Relaxed point defects in CuInMg2Se4 (I-42m)

Each is one defect in a periodic cell, named by the atoms that it adds and removes. Nearby atoms may have rearranged, and its site needn't be the most stable one. Unless it was free, the lattice is the bulk crystal's, which may come from another functional.

One Se vacancy (Cu6In6Mg12Se23, charge +2), loosely relaxed in r2SCAN+rVV10:
47
Lattice="2.9329 -8.7987 -5.8411 2.9329 8.7987 -5.8411 8.7987 -2.9329 5.8411" pbc="T T T"
Mg 5.774 -2.955 -8.895
Mg 5.511 3.23 -8.36
Mg 9.1 -0.4 -8.334
Se 4.295 -4.29 -7.252
Se 7.25 -1.645 -7.266
Se 4.269 1.405 -7.27
In 6.323 -5.412 -6.215
Cu 8.752 -2.979 -5.886
Cu 2.955 -2.841 -5.83
In 5.846 -0.028 -5.782
In 11.747 0.008 -5.762
Cu 8.817 2.935 -5.806
In 5.867 5.887 -5.754
Se 13.211 -4.313 -4.458
Se 10.149 -1.557 -4.463
Se 7.447 1.495 -4.453
Se 4.3 -1.518 -4.352
Se 4.317 4.286 -4.425
Se 7.452 -4.285 -4.274
Mg 11.637 -2.977 -2.972
Mg 5.933 2.895 -3.003
Mg 8.84 -5.947 -2.903
Mg 5.813 -2.895 -2.868
Mg 8.814 -0.018 -2.918
Mg 2.918 0.07 -2.919
Se 10.311 -10.27 -1.461
Se 10.372 1.405 -1.479
Se 7.242 4.476 -1.483
Se 7.265 -7.257 -1.388
Se 4.482 -4.46 -1.359
Se 10.318 -4.497 -1.426
Se 1.455 -1.394 -1.429
Se 7.27 -1.391 -1.427
Se 4.546 1.389 -1.42
Cu 11.355 5.513 -0.428
Cu 11.75 -0.003 -0.064
In 8.789 2.917 -0.077
In 8.811 -2.925 -0.007
Cu 5.965 0.019 0.013
Se 10.392 -7.236 1.414
Se 7.275 -4.459 1.41
Se 10.362 -1.372 1.393
Se 4.498 -1.337 1.414
Se 7.318 1.404 1.423
Mg 8.813 -5.821 2.892
Mg 5.892 -2.937 2.886
Mg 8.843 -0.016 2.887

One Se vacancy (Cu6In6Mg12Se23, charge -2), loosely relaxed in r2SCAN+rVV10:
47
Lattice="2.9329 -8.7987 -5.8411 2.9329 8.7987 -5.8411 8.7987 -2.9329 5.8411" pbc="T T T"
Mg 5.885 2.444 -9.202
Mg 5.857 -2.963 -8.679
Se 7.452 -1.433 -7.364
Se 4.316 1.554 -7.272
Se 4.461 -4.451 -7.148
Cu 2.989 -3.015 -5.87
Cu 8.881 -2.801 -5.937
In 5.869 -0.002 -5.871
In 5.815 -6.161 -5.349
Cu 3.206 -8.382 -5.157
Se 7.569 -4.178 -4.463
Se 13.324 -4.318 -4.395
Se 4.339 -1.54 -4.411
Se 10.243 -1.481 -4.418
Se 7.417 1.562 -4.441
Se 4.325 4.33 -4.419
Mg 5.384 -8.604 -3.434
Mg 8.753 -5.837 -2.972
Mg 5.918 -2.993 -2.974
Mg 11.749 -2.95 -2.923
Mg 2.975 0.007 -2.863
Mg 8.787 0.005 -2.928
Mg 5.87 2.943 -2.91
Se 4.381 -4.608 -1.665
Se 7.138 -7.32 -1.635
Se 7.315 4.486 -1.456
Se 10.359 -4.521 -1.427
Se 7.251 -1.415 -1.421
Se 4.491 1.434 -1.435
Se 10.322 1.417 -1.436
Se 10.415 -10.338 -1.288
Se 1.37 -1.278 -1.285
Cu 5.85 -5.868 -0.155
In 8.748 -8.692 -0.081
In 2.953 -3.031 -0.115
In 8.821 -2.954 -0.019
Cu 5.784 -0.041 -0.014
Cu 11.702 0.001 0.01
In 8.779 2.926 0.097
Se 10.352 -7.278 1.447
Se 7.237 -4.477 1.399
Se 4.352 -1.412 1.407
Se 10.328 -1.416 1.451
Se 7.222 1.313 1.477
Mg 5.903 -2.845 2.939
Mg 8.838 -5.806 2.974
Mg 8.837 0.024 3.019

One Se vacancy (Cu6In6Mg12Se23, charge +1, atomic moments summing to 0.6 μB), loosely relaxed in r2SCAN+rVV10:
47
Lattice="2.9329 -8.7987 -5.8411 2.9329 8.7987 -5.8411 8.7987 -2.9329 5.8411" pbc="T T T"
Mg 5.72 -2.996 -8.856
Mg 9.088 -0.356 -8.35
Mg 5.508 3.244 -8.333
Se 7.245 -1.613 -7.283
Se 4.26 1.398 -7.282
Se 4.233 -4.281 -7.225
In 6.695 -5.049 -6.593
Cu 8.656 -3.085 -5.877
Cu 2.949 -2.861 -5.785
In 5.837 -0.029 -5.778
In 5.846 5.888 -5.764
In 11.742 -0.022 -5.746
Se 13.214 -4.327 -4.465
Se 10.115 -1.601 -4.496
Se 7.45 1.502 -4.46
Se 4.321 4.291 -4.431
Se 4.301 -1.517 -4.341
Se 7.387 -4.341 -4.187
Mg 11.623 -2.991 -2.986
Mg 5.892 2.832 -2.975
Mg 8.855 -5.915 -2.895
Mg 5.837 -2.879 -2.859
Mg 8.806 -0.044 -2.936
Mg 2.939 0.086 -2.899
Se 10.303 -10.272 -1.472
Se 10.362 1.386 -1.489
Se 7.254 4.446 -1.491
Se 7.297 -7.26 -1.374
Se 10.342 -4.495 -1.396
Se 4.488 -4.446 -1.352
Se 1.438 -1.392 -1.445
Se 7.272 -1.37 -1.397
Se 4.56 1.31 -1.404
Cu 11.34 5.512 -0.434
Cu 11.757 -0.006 -0.058
In 8.782 2.895 -0.075
Cu 5.897 -5.863 0.03
In 8.824 -2.913 -0.021
Cu 5.945 0.009 0.06
Se 10.369 -7.25 1.437
Se 7.279 -4.45 1.405
Se 4.481 -1.357 1.434
Se 10.358 -1.37 1.408
Se 7.313 1.401 1.439
Mg 8.795 -5.822 2.893
Mg 5.888 -2.947 2.889
Mg 8.862 0.016 2.917

One Se vacancy (Cu6In6Mg12Se23, charge -1, atomic moments summing to 0.5 μB), loosely relaxed in r2SCAN+rVV10:
47
Lattice="2.9329 -8.7987 -5.8411 2.9329 8.7987 -5.8411 8.7987 -2.9329 5.8411" pbc="T T T"
Mg 5.871 -2.947 -8.69
Se 7.439 -1.467 -7.304
Se 4.343 1.568 -7.289
Se 4.383 -4.408 -7.22
Cu 8.788 -2.92 -5.85
In 5.864 0.014 -5.846
Cu 2.937 2.944 -5.825
In 5.561 -6.231 -5.539
Cu 3.362 -8.324 -5.299
Se 7.367 -4.367 -4.514
Se 13.427 -4.212 -4.392
Se 4.317 -1.548 -4.437
Se 10.188 -1.524 -4.41
Se 7.399 1.572 -4.411
Se 4.343 4.33 -4.397
Mg 5.55 -8.712 -3.272
Mg 2.97 -6.203 -3.266
Mg 8.747 -5.854 -2.998
Mg 5.893 -2.991 -2.99
Mg 11.756 -2.936 -2.924
Mg 2.97 -0.002 -2.894
Mg 8.796 0.027 -2.911
Mg 5.86 2.941 -2.851
Se 7.15 -7.321 -1.6
Se 4.39 -4.584 -1.621
Se 10.331 -4.506 -1.471
Se 7.244 -1.418 -1.452
Se 4.437 1.418 -1.399
Se 10.355 1.433 -1.425
Se 7.32 4.493 -1.415
Se 10.447 -10.335 -1.284
Se 1.399 -1.275 -1.28
In 8.724 -8.76 -0.069
Cu 5.841 -5.871 -0.114
In 2.966 -3.013 -0.069
Cu 11.737 -5.922 -0.04
In 8.813 -2.944 -0.036
Cu 5.838 -0.009 -0.016
In 8.872 2.995 0.091
Se 10.323 -7.288 1.414
Se 7.254 -4.482 1.396
Se 4.43 -1.413 1.416
Se 10.337 -1.415 1.425
Se 7.271 1.375 1.422
Mg 8.85 -5.799 2.969
Mg 5.931 -2.885 2.962
Mg 8.811 0.018 2.951

One Mg vacancy (Cu6In6Mg11Se24, charge -2), loosely relaxed in r2SCAN+rVV10:
47
Lattice="2.9329 -8.7987 -5.8411 2.9329 8.7987 -5.8411 8.7987 -2.9329 5.8411" pbc="T T T"
Mg 5.881 -2.926 -8.758
Se 4.44 1.629 -7.373
Se 4.331 -4.318 -7.269
Se 7.401 -1.514 -7.265
In 5.788 0.065 -5.899
Cu 3.001 2.842 -5.897
Cu 3.036 -8.74 -5.772
In 5.786 -5.935 -5.775
Cu 8.793 -2.916 -5.832
Se 7.396 -4.335 -4.43
Se 13.276 -4.308 -4.407
Se 4.337 -1.544 -4.42
Se 10.215 -1.529 -4.419
Se 7.406 1.537 -4.42
Se 4.326 4.336 -4.425
Se 4.236 -7.286 -4.302
Mg 5.799 -8.746 -2.979
Mg 8.777 -5.86 -2.919
Mg 5.808 -3.01 -2.887
Mg 11.784 -2.855 -2.865
Mg 2.93 -0.034 -2.918
Mg 8.794 -0.009 -2.937
Mg 5.859 2.931 -2.942
Se 4.368 -4.569 -1.541
Se 10.337 -10.336 -1.413
Se 7.256 -7.267 -1.431
Se 10.345 -4.462 -1.442
Se 1.391 -1.409 -1.412
Se 7.249 -1.418 -1.441
Se 4.457 1.404 -1.438
Se 10.339 1.385 -1.43
Se 7.261 4.467 -1.431
Cu 5.813 -5.779 -0.06
In 3.009 -3.009 -0.081
In 8.795 -2.948 0.004
Cu 5.851 -0.009 -0.003
In 8.826 2.942 0.002
In 8.862 -8.71 0.056
Cu 11.64 -5.908 0.068
Se 7.26 -4.48 1.442
Se 4.448 -1.399 1.432
Se 10.34 -1.398 1.426
Se 7.265 1.396 1.427
Se 10.423 -7.358 1.528
Mg 8.867 -5.918 2.873
Mg 5.868 -2.911 2.926
Mg 8.802 -0.004 2.942

One Mg vacancy (Cu6In6Mg11Se24, charge -1, atomic moments summing to 0.8 μB), relaxed in r2SCAN+rVV10:
47
Lattice="2.9329 -8.7987 -5.8411 2.9329 8.7987 -5.8411 8.7987 -2.9329 5.8411" pbc="T T T"
Mg 5.888 -2.923 -8.765
Se 4.452 1.64 -7.387
Se 4.335 -4.312 -7.276
Se 7.397 -1.513 -7.259
In 5.785 0.068 -5.892
Cu 3.003 2.839 -5.91
Cu 3.028 -8.737 -5.799
In 5.788 -5.919 -5.775
Cu 8.788 -2.917 -5.835
Se 7.394 -4.33 -4.425
Se 13.279 -4.305 -4.411
Se 4.33 -1.543 -4.421
Se 10.211 -1.536 -4.417
Se 7.402 1.539 -4.417
Se 4.327 4.328 -4.429
Se 4.227 -7.307 -4.322
Mg 5.8 -8.749 -2.958
Mg 8.785 -5.86 -2.924
Mg 5.81 -3.001 -2.886
Mg 11.788 -2.859 -2.861
Mg 2.936 -0.024 -2.914
Mg 8.789 -0.013 -2.934
Mg 5.855 2.931 -2.93
Se 4.366 -4.572 -1.544
Se 10.334 -10.334 -1.428
Se 7.261 -7.261 -1.425
Se 10.347 -4.464 -1.436
Se 1.401 -1.407 -1.404
Se 7.25 -1.422 -1.436
Se 4.453 1.407 -1.422
Se 10.337 1.38 -1.429
Se 7.258 4.468 -1.427
Cu 5.81 -5.79 -0.069
In 3.017 -3.01 -0.056
In 8.794 -2.946 0.01
Cu 5.853 -0.014 -0.011
In 8.82 2.942 0.009
In 8.862 -8.727 0.069
Cu 11.643 -5.918 0.051
Se 7.253 -4.49 1.438
Se 4.451 -1.388 1.434
Se 10.348 -1.398 1.422
Se 7.262 1.393 1.422
Se 10.432 -7.338 1.52
Mg 8.859 -5.916 2.899
Mg 5.857 -2.917 2.925
Mg 8.806 0.002 2.931

One In vacancy (Cu6In5Mg12Se24, charge -3), relaxed in r2SCAN+rVV10:
47
Lattice="2.9329 -8.7987 -5.8411 2.9329 8.7987 -5.8411 8.7987 -2.9329 5.8411" pbc="T T T"
Cu 5.856 -0.003 -11.64
Mg 5.974 -2.863 -8.677
Mg 8.722 -0.095 -8.68
Mg 5.781 2.871 -8.666
Se 4.323 -4.32 -7.278
Se 7.311 -1.439 -7.189
Se 4.428 1.453 -7.185
Cu 8.715 -2.869 -5.933
Cu 3.018 2.872 -5.924
In 5.864 -5.866 -5.85
Cu 2.989 -2.861 -5.751
In 11.684 -0.005 -5.796
In 5.873 5.83 -5.845
Cu 8.748 2.877 -5.746
Se 4.418 -1.435 -4.506
Se 7.323 1.446 -4.509
Se 4.337 -7.39 -4.394
Se 7.402 -4.328 -4.416
Se 13.253 -4.339 -4.381
Se 10.171 -1.579 -4.402
Se 4.314 4.332 -4.408
Mg 5.763 -2.859 -3.02
Mg 3.007 -0.096 -3.008
Mg 8.731 0.088 -3.022
Mg 5.955 2.858 -3.033
Mg 8.792 -5.858 -2.924
Mg 11.745 2.913 -2.917
Mg 8.779 5.85 -2.931
Mg 11.805 -2.819 -2.833
Se 7.276 -1.407 -1.462
Se 4.46 1.409 -1.462
Se 10.315 -10.335 -1.426
Se 7.264 -7.264 -1.44
Se 4.502 -4.467 -1.44
Se 10.346 -4.47 -1.445
Se 1.397 -1.388 -1.422
Se 10.338 1.374 -1.432
Se 7.236 4.463 -1.435
In 8.829 -2.909 -0.016
Cu 5.875 0.002 -0.045
In 8.824 2.955 -0.035
Se 10.352 -7.269 1.416
Se 7.286 -4.463 1.422
Se 4.474 -1.381 1.416
Se 10.351 -1.38 1.439
Se 7.273 1.403 1.416
Mg 8.808 -0.001 2.925

One In vacancy (Cu6In5Mg12Se24, charge -2, atomic moments summing to 0.8 μB), relaxed in r2SCAN+rVV10:
47
Lattice="2.9329 -8.7987 -5.8411 2.9329 8.7987 -5.8411 8.7987 -2.9329 5.8411" pbc="T T T"
Cu 5.864 -0.001 -11.645
Mg 5.95 -2.885 -8.687
Mg 8.737 -0.076 -8.689
Mg 5.848 2.891 -8.681
Se 4.317 -4.321 -7.269
Se 7.337 -1.473 -7.2
Se 4.392 1.505 -7.219
In 5.87 -5.868 -5.857
Cu 8.749 -2.88 -5.923
Cu 2.991 2.883 -5.92
In 11.702 -0.004 -5.802
Cu 2.977 -2.858 -5.735
Cu 8.728 2.884 -5.744
Se 4.413 -1.432 -4.522
Se 7.314 1.438 -4.525
Se 4.346 -7.394 -4.398
Se 7.404 -4.329 -4.416
Se 13.266 -4.34 -4.386
Se 10.184 -1.572 -4.393
Se 4.321 4.333 -4.413
Mg 5.785 -2.844 -3.027
Mg 3.007 -0.085 -3.004
Mg 8.718 0.075 -3.023
Mg 5.951 2.851 -3.031
Mg 8.78 -5.872 -2.918
Mg 8.784 5.861 -2.93
Mg 11.793 -2.872 -2.84
Se 7.272 -1.399 -1.458
Se 4.463 1.41 -1.463
Se 10.32 -10.338 -1.42
Se 7.258 -7.268 -1.421
Se 10.329 -4.483 -1.435
Se 4.52 -4.442 -1.441
Se 1.401 -1.38 -1.426
Se 10.332 1.37 -1.436
Se 7.24 4.46 -1.437
In 2.944 -2.951 -0.008
In 8.807 -2.915 -0.016
Cu 5.864 0 -0.043
In 8.812 2.947 -0.005
Se 10.361 -7.271 1.436
Se 7.276 -4.469 1.428
Se 4.473 -1.379 1.421
Se 10.339 -1.384 1.438
Se 7.261 1.395 1.42
Mg 8.818 -5.874 2.927
Mg 8.8 0.001 2.932

One interstitial Se atom (Cu6In6Mg12Se25, charge -2), loosely relaxed in r2SCAN+rVV10:
49
Lattice="2.9329 -8.7987 -5.8411 2.9329 8.7987 -5.8411 8.7987 -2.9329 5.8411" pbc="T T T"
Mg 5.638 -2.854 -8.819
Mg 5.871 2.84 -8.841
Mg 8.835 -0.07 -8.703
Se 7.386 -1.612 -7.281
Se 4.312 1.473 -7.315
Se 4.707 -4.557 -6.981
In 5.898 -0.017 -5.875
In 5.772 5.788 -5.897
Cu 8.798 -2.933 -5.787
In 11.753 -0.055 -5.809
In 6.244 -6.048 -5.679
Se 13.584 -4.013 -4.779
Se 4.347 -1.577 -4.499
Se 4.475 -7.46 -4.402
Se 10.248 -1.591 -4.352
Se 7.429 1.526 -4.428
Se 4.247 4.324 -4.397
Se 7.628 -4.404 -4.24
Mg 2.911 0.035 -3.12
Mg 5.848 -3.055 -3.015
Mg 11.693 2.907 -2.973
Se 11.766 -5.809 -2.897
Mg 11.794 -3.187 -2.942
Mg 8.814 -0.028 -2.894
Mg 5.881 2.961 -2.937
Mg 9.139 -5.939 -2.82
Mg 8.749 5.878 -2.808
Se 10.379 -10.176 -1.565
Se 1.48 -1.418 -1.614
Se 7.155 -1.445 -1.573
Se 4.502 1.287 -1.607
Se 4.435 -4.541 -1.47
Se 7.344 -7.278 -1.437
Se 10.319 1.413 -1.419
Se 7.246 4.44 -1.359
Se 10.095 -4.161 -1.06
Cu 0.264 0.235 -0.326
Cu 11.759 -5.898 -0.195
Cu 5.626 -0.265 -0.171
Cu 5.896 -5.9 -0.036
Cu 11.719 -0.045 -0.034
In 8.543 -2.682 0.223
In 8.793 2.923 0.207
Se 6.965 1.11 1.144
Se 10.371 -7.266 1.389
Se 4.37 -1.535 1.418
Se 7.123 -4.461 1.512
Se 10.241 -1.202 1.518
Mg 8.787 0.378 2.943

One interstitial Se atom (Cu6In6Mg12Se25, charge -1, atomic moments summing to 0.8 μB), loosely relaxed in r2SCAN+rVV10:
49
Lattice="2.9329 -8.7987 -5.8411 2.9329 8.7987 -5.8411 8.7987 -2.9329 5.8411" pbc="T T T"
Mg 5.702 -2.892 -8.811
Mg 5.858 2.869 -8.826
Mg 8.835 -0.082 -8.671
Se 7.382 -1.628 -7.266
Se 4.302 1.482 -7.325
Se 4.725 -4.606 -6.938
In 5.877 -0.022 -5.892
In 5.814 5.818 -5.888
Cu 8.769 -2.972 -5.766
In 11.743 -0.049 -5.818
In 6.2 -6.137 -5.594
Se 13.488 -4.102 -4.833
Se 4.337 -1.589 -4.502
Se 4.39 -7.535 -4.361
Se 10.233 -1.6 -4.383
Se 7.405 1.513 -4.442
Se 4.259 4.332 -4.433
Se 7.598 -4.437 -4.235
Mg 2.91 0.021 -3.103
Mg 5.854 -3.042 -2.999
Mg 5.85 2.947 -2.961
Mg 11.767 -3.135 -2.942
Mg 8.796 -0.045 -2.929
Mg 9.154 -5.891 -2.793
Se 11.894 -5.727 -2.759
Mg 8.738 5.886 -2.82
Se 10.371 -10.169 -1.576
Se 1.471 -1.43 -1.601
Se 4.485 1.298 -1.578
Se 4.441 -4.53 -1.465
Se 7.171 -1.437 -1.542
Se 10.332 1.38 -1.478
Se 7.352 -7.268 -1.447
Se 7.204 4.45 -1.403
Se 10.081 -4.144 -1.052
Cu 11.772 -5.888 -0.315
Cu 0.21 0.202 -0.33
Cu 5.713 -0.163 -0.12
Cu 5.882 -5.913 -0.048
Cu 11.712 -0.04 -0.042
In 8.793 2.914 0.043
In 8.517 -2.686 0.276
Se 7.082 1.215 1.186
Se 10.382 -7.258 1.359
Se 4.409 -1.474 1.415
Se 7.102 -4.478 1.519
Se 10.256 -1.208 1.515
Mg 8.775 -5.892 2.844
Mg 8.851 0.377 2.967

One interstitial Mg atom (Cu6In6Mg13Se24, charge +1, atomic moments summing to 0.7 μB), loosely relaxed in r2SCAN+rVV10:
49
Lattice="2.9329 -8.7987 -5.8411 2.9329 8.7987 -5.8411 8.7987 -2.9329 5.8411" pbc="T T T"
Mg 5.867 -2.918 -8.773
Mg 8.805 -0.019 -8.763
Mg 5.884 2.909 -8.727
Se 7.36 -1.502 -7.276
Se 4.243 1.576 -7.287
Se 4.425 -4.267 -7.161
In 5.771 0.014 -5.886
Cu 2.986 -8.748 -5.836
In 5.923 -5.865 -5.795
Cu 8.73 -2.888 -5.846
In 11.737 -0.012 -5.826
Cu 2.943 -2.989 -5.741
Se 7.299 1.631 -4.556
Se 4.359 -7.391 -4.392
Se 7.464 -4.328 -4.374
Se 13.32 -4.255 -4.42
Se 10.18 -1.553 -4.436
Se 4.275 -1.501 -4.409
Se 4.316 4.375 -4.444
Mg 8.712 0.082 -3.21
Mg 5.821 -2.944 -3.014
Mg 5.83 2.958 -2.959
Mg 8.797 -5.92 -2.919
Mg 11.707 -2.938 -2.927
Mg 2.992 -0.004 -2.815
Se 7.191 -1.267 -1.622
Se 10.505 -4.692 -1.547
Se 4.498 -4.441 -1.457
Se 7.182 4.549 -1.466
Se 10.325 -10.353 -1.41
Se 7.279 -7.294 -1.44
Se 1.399 -1.397 -1.408
Se 4.523 1.432 -1.396
Se 10.213 1.39 -1.437
Cu 5.891 -5.864 -0.071
In 8.781 -3.279 -0.081
In 2.977 -2.919 -0.005
Mg 8.802 -0.208 -0.015
Cu 5.906 0.024 0.003
Cu 11.683 0.008 0.05
In 8.788 3.17 -0.028
Se 4.514 -1.37 1.417
Se 7.405 1.381 1.424
Se 10.341 -7.307 1.466
Se 7.175 -4.647 1.558
Se 10.354 -1.362 1.584
Mg 8.859 -5.894 2.947
Mg 5.879 -2.931 2.896
Mg 8.883 0.036 3.183

One interstitial In atom (Cu6In7Mg12Se24, charge +3), loosely relaxed in r2SCAN+rVV10:
49
Lattice="2.9329 -8.7987 -5.8411 2.9329 8.7987 -5.8411 8.7987 -2.9329 5.8411" pbc="T T T"
Mg 6.101 -2.748 -8.507
Se 4.338 -4.403 -7.375
Se 4.299 1.576 -7.255
Se 7.499 -1.31 -7.125
In 5.893 -6.004 -5.847
In 11.642 -0.005 -5.802
Cu 2.931 2.908 -5.832
Cu 2.938 8.637 -5.776
Cu 8.71 -2.876 -5.731
In 5.837 0.107 -5.743
Se 7.4 -4.421 -4.458
Se 4.336 -1.598 -4.495
Se 4.257 -7.442 -4.44
Se 13.227 -4.521 -4.44
Se 7.434 1.613 -4.378
Se 4.321 4.466 -4.417
Se 10.185 -1.572 -4.348
Mg 8.861 -5.897 -2.956
Mg 5.857 -3.008 -2.988
Mg 3.003 -0.075 -2.952
Mg 5.776 2.898 -2.98
Mg 5.891 -8.707 -2.949
Mg 2.93 -5.851 -2.934
Mg 11.745 -2.951 -2.9
Mg 8.733 -0.052 -2.942
Se 6.988 4.672 -1.589
Se 7.313 -7.231 -1.457
Se 10.359 -4.494 -1.464
Se 7.226 -1.458 -1.475
Se 1.384 -1.382 -1.484
Se 10.261 1.471 -1.473
Se 4.481 -4.5 -1.435
Se 4.521 1.326 -1.45
Se 10.141 -10.576 -1.254
In 8.543 3.172 -0.362
Cu 11.733 -5.909 -0.081
In 8.73 -3.028 -0.099
In 3.016 -2.841 -0.123
Cu 5.894 -5.879 -0.029
Cu 5.968 -0.03 -0.009
Se 10.371 -7.297 1.354
Se 7.254 -4.502 1.421
Se 4.468 -1.316 1.389
Se 7.437 1.354 1.355
Se 10.257 -1.459 1.459
In 10.24 1.438 1.476
Mg 8.874 -5.87 2.832
Mg 5.808 -2.929 2.792
Mg 8.618 -0.352 3.183

One interstitial In atom (Cu6In7Mg12Se24, charge +1), loosely relaxed in r2SCAN+rVV10:
49
Lattice="2.9329 -8.7987 -5.8411 2.9329 8.7987 -5.8411 8.7987 -2.9329 5.8411" pbc="T T T"
Mg 8.742 -0.07 -8.781
Mg 5.781 2.867 -8.757
Mg 5.863 -3.031 -8.737
Se 7.343 -1.542 -7.251
Se 4.186 1.543 -7.26
Se 4.39 -4.05 -6.884
Cu 8.758 -2.957 -5.877
In 5.771 0.001 -5.867
In 5.901 -5.889 -5.792
Cu 14.641 -2.942 -5.812
In 11.642 -0.057 -5.841
Cu 3.114 3.173 -5.806
Se 4.046 -1.348 -4.473
Se 7.327 1.574 -4.51
Se 4.566 4.58 -4.476
Se 4.306 -7.42 -4.406
Se 7.46 -4.374 -4.4
Se 13.298 -4.348 -4.366
Se 10.132 -1.591 -4.415
Se 2.263 2.393 -3.567
Mg 5.568 -3.028 -3.321
Mg 8.758 -6.119 -3.088
Mg 8.647 -0.031 -3.069
Mg 5.862 2.973 -2.952
Mg 11.668 -2.986 -2.935
Mg 3.043 0.137 -2.715
Mg 11.825 -8.557 -2.416
Se 6.906 -1.478 -1.837
Se 10.227 -4.649 -1.62
Se 4.449 -4.486 -1.561
Se 7.22 -7.328 -1.473
Se 1.374 -1.326 -1.469
Se 10.253 1.355 -1.474
Se 7.287 4.506 -1.453
Se 10.335 -10.337 -1.408
Se 4.68 1.444 -1.251
In 8.363 -3.228 -0.526
Cu 5.815 -5.883 -0.112
In 3.105 -2.776 -0.149
Cu 6.081 -0.109 -0.035
In 8.825 3.031 -0.015
Cu 11.432 -5.774 0.107
In 9.482 -0.878 0.343
Se 10.237 -7.335 1.45
Se 7.179 -4.533 1.372
Se 4.56 -1.314 1.412
Se 7.546 1.199 1.404
Mg 8.819 -5.822 2.868
Mg 5.892 -2.907 2.872

One interstitial In atom (Cu6In7Mg12Se24, charge +2, atomic moments summing to 0.7 μB), relaxed in r2SCAN+rVV10:
49
Lattice="2.9329 -8.7987 -5.8411 2.9329 8.7987 -5.8411 8.7987 -2.9329 5.8411" pbc="T T T"
Mg 6.03 -2.795 -8.56
Se 4.328 -4.396 -7.27
Se 4.339 1.528 -7.304
Se 7.47 -1.382 -7.16
Cu 2.983 2.863 -5.902
In 5.885 -5.957 -5.817
Cu 8.728 -2.893 -5.755
In 11.661 -0.011 -5.803
In 5.839 0.066 -5.763
Cu 2.953 8.711 -5.796
Se 4.325 -1.577 -4.456
Se 4.295 -7.441 -4.42
Se 7.408 -4.388 -4.431
Se 13.25 -4.398 -4.433
Se 10.176 -1.565 -4.365
Se 7.424 1.583 -4.4
Se 4.388 4.416 -4.432
Mg 5.866 -2.977 -2.974
Mg 5.813 2.886 -2.96
Mg 5.89 -8.748 -2.936
Mg 2.945 -5.857 -2.946
Mg 8.826 -5.894 -2.94
Mg 11.725 -2.954 -2.916
Mg 2.966 -0.062 -2.931
Mg 8.742 -0.039 -2.941
Se 7.046 4.633 -1.565
Se 4.488 -4.492 -1.454
Se 10.359 -4.513 -1.459
Se 1.382 -1.394 -1.459
Se 7.233 -1.439 -1.463
Se 4.479 1.357 -1.454
Se 10.271 1.465 -1.504
Se 7.293 -7.251 -1.441
Se 10.188 -10.509 -1.307
In 8.586 3.16 -0.25
In 8.736 -3.035 -0.097
In 3.01 -2.87 -0.103
Cu 5.875 -5.881 -0.034
Cu 11.728 -5.902 -0.026
Cu 5.907 -0.015 -0.034
Se 10.349 -7.291 1.386
Se 7.24 -4.504 1.412
Se 10.261 -1.507 1.43
Se 4.468 -1.338 1.392
Se 7.306 1.385 1.354
In 10.29 1.388 1.437
Mg 8.849 -5.856 2.848
Mg 5.822 -2.929 2.812
Mg 8.611 -0.241 3.1

Se in place of one Cu atom (Cu5In6Mg12Se25, charge +1), relaxed in r2SCAN+rVV10:
48
Lattice="2.9329 -8.7987 -5.8411 2.9329 8.7987 -5.8411 8.7987 -2.9329 5.8411" pbc="T T T"
Mg 5.788 -2.925 -8.816
Mg 8.809 -0.106 -8.723
Mg 5.737 2.935 -8.727
Se 7.362 -1.587 -7.298
Se 4.286 1.472 -7.285
Se 4.319 -4.291 -7.237
In 6.041 -5.687 -5.927
Cu 8.805 -2.905 -5.863
In 5.87 -0.022 -5.86
Cu 2.926 -2.899 -5.814
Cu 8.767 2.926 -5.79
In 11.567 0.105 -5.702
In 5.94 5.676 -5.704
Se 4.497 -7.229 -4.386
Se 13.198 -4.367 -4.432
Se 7.472 -4.259 -4.353
Se 10.146 -1.557 -4.369
Se 4.339 -1.531 -4.413
Se 7.396 1.5 -4.407
Se 4.274 4.241 -4.381
Mg 2.99 0.07 -2.961
Mg 8.79 -5.902 -2.898
Mg 11.697 -3.025 -2.928
Mg 5.83 -2.938 -2.905
Mg 8.748 -0.033 -2.872
Mg 5.875 2.887 -2.913
Mg 11.652 2.889 -2.894
Mg 8.75 5.814 -2.888
Se 10.132 -10.072 -1.529
Se 4.461 -4.552 -1.452
Se 1.652 -1.598 -1.537
Se 7.173 -7.25 -1.434
Se 10.294 -4.505 -1.395
Se 7.215 -1.431 -1.396
Se 4.502 1.38 -1.391
Se 10.293 1.365 -1.405
Se 7.222 4.445 -1.418
Se 0.535 0.521 -0.554
In 8.772 -2.955 0.01
Cu 5.868 -0.035 0.032
Cu 11.716 -0.047 -0.03
In 8.752 2.91 0.031
Se 10.314 -7.228 1.436
Se 4.467 -1.433 1.431
Se 10.317 -1.41 1.416
Se 7.224 1.369 1.438
Se 7.237 -4.475 1.468
Mg 8.862 0.06 2.888

Se in place of one Mg atom (Cu6In6Mg11Se25, charge +2), relaxed in r2SCAN+rVV10:
48
Lattice="2.9329 -8.7987 -5.8411 2.9329 8.7987 -5.8411 8.7987 -2.9329 5.8411" pbc="T T T"
Mg 5.846 -2.919 -8.764
Se 5.836 2.885 -8.764
Mg 8.81 -0.022 -8.739
Se 4.311 -4.328 -7.298
Se 7.41 -1.553 -7.273
Se 4.287 1.542 -7.159
In 5.911 -5.8 -5.905
In 11.693 -0.074 -5.906
Cu 8.799 -2.939 -5.821
In 5.945 -0.058 -5.776
Cu 8.817 2.891 -5.821
In 5.769 5.885 -5.768
Se 4.322 -7.464 -4.523
Se 7.403 -4.331 -4.402
Se 13.279 -4.321 -4.432
Se 4.306 -1.543 -4.418
Se 10.184 -1.535 -4.408
Se 7.403 1.539 -4.381
Se 4.297 4.301 -4.377
Mg 5.841 -2.96 -2.953
Mg 11.73 -2.945 -2.968
Mg 8.826 -5.879 -2.947
Mg 2.942 0.017 -2.926
Mg 8.772 -0.03 -2.896
Mg 5.86 2.924 -2.884
Mg 11.691 2.926 -2.914
Mg 8.765 5.846 -2.947
Se 10.339 -10.35 -1.485
Se 1.396 -1.405 -1.46
Se 7.268 -7.256 -1.447
Se 10.342 -4.46 -1.442
Se 7.209 -1.438 -1.434
Se 4.468 1.373 -1.409
Se 10.321 1.384 -1.441
Se 7.248 4.48 -1.423
Se 4.458 -4.531 -1.335
Cu 11.74 -5.841 -0.052
In 8.781 -2.939 -0.023
Cu 5.883 -0.012 0.002
Cu 11.679 0.02 0.034
In 8.789 2.941 -0.014
Se 10.333 -7.201 1.305
Se 7.247 -4.485 1.4
Se 4.456 -1.391 1.395
Se 10.335 -1.419 1.404
Se 7.266 1.389 1.4
Mg 8.8 0.003 2.874
Cu 8.787 -2.956 5.778
